Relaxed structures from a DFT study of the aqueous cleavage of the B-O bond of [B(OH)F2-OSiH3]⁻ (a cluster model of borosilicate glass) by HF; 3 further explicit waters

They can include metastable forms and fragments. Learned potentials proposed many of the starting structures.

The reactants' complex (1 B, 3 F, 11 H, 5 O and 1 Si atoms, charge -1, singlet), relaxed in B3LYP-D4 in a continuum of water:
21
pbc="F F F"
O 1.072 -0.374 1.438
B 0.461 0.962 1.386
F -0.18 1.188 2.637
F 1.484 1.931 1.207
O -0.51 1.088 0.302
Si -2.139 1.3 0.411
F -0.42 -2.217 1.367
O 0.448 0.023 -2.01
O 2.7 -0.788 -0.698
O -1.218 -2.178 -1.3
H 0.244 -1.384 1.41
H -2.663 1.283 -0.975
H -2.477 2.602 1.04
H -2.785 0.215 1.191
H 0.099 0.53 -1.234
H 0.372 0.612 -2.775
H 3.418 -0.141 -0.76
H 2.008 -0.469 -1.327
H 1.725 -0.514 0.703
H -0.67 -1.449 -1.657
H -0.968 -2.22 -0.354

The products' complex (1 B, 3 F, 11 H, 5 O and 1 Si atoms, charge -1, singlet), relaxed in B3LYP-D4 in a continuum of water:
21
pbc="F F F"
O 0.393 -0.242 1.789
B 1.702 0.26 2.087
F 2.439 -0.741 2.763
F 2.436 0.605 0.891
O -1.219 1.471 0.217
Si -2.626 0.781 -0.311
F 1.664 1.432 2.891
O 0.299 -0.986 -2.421
O 0.932 1.434 -1.323
O 0.325 -2.268 -0.015
H 1.56 1.195 -0.613
H -2.499 -0.695 -0.414
H -3.017 1.317 -1.64
H -3.666 1.111 0.691
H 0.301 -1.506 -1.576
H 0.348 -1.546 0.669
H -0.176 0.426 1.354
H 0.769 0.581 -1.801
H -0.44 1.517 -0.416
H -0.501 -2.745 0.153
H 0.975 -1.401 -2.977

An intermediate (1 B, 3 F, 11 H, 5 O and 1 Si atoms, charge -1, singlet), relaxed in B3LYP-D4 in a continuum of water:
21
pbc="F F F"
O 1.612 -1.309 -0.686
B 0.686 -1.106 -1.617
F -0.641 -1.215 -1.395
F 1.041 -0.956 -2.91
O 0.452 1.42 -1.267
Si 1.797 2.304 -1.625
F 0.817 -1.285 1.659
O -0.268 1.092 1.252
O -1.569 -2.316 1.734
O -2.863 0.053 1.263
H 1.276 -1.34 0.283
H 1.648 3.718 -1.192
H 3.011 1.746 -0.974
H 1.965 2.256 -3.096
H 0.17 1.338 -0.304
H 0.182 0.235 1.472
H -1.223 0.851 1.237
H -0.633 -1.97 1.747
H -1.724 -2.676 2.62
H -2.486 -0.849 1.424
H -3.25 0.009 0.376
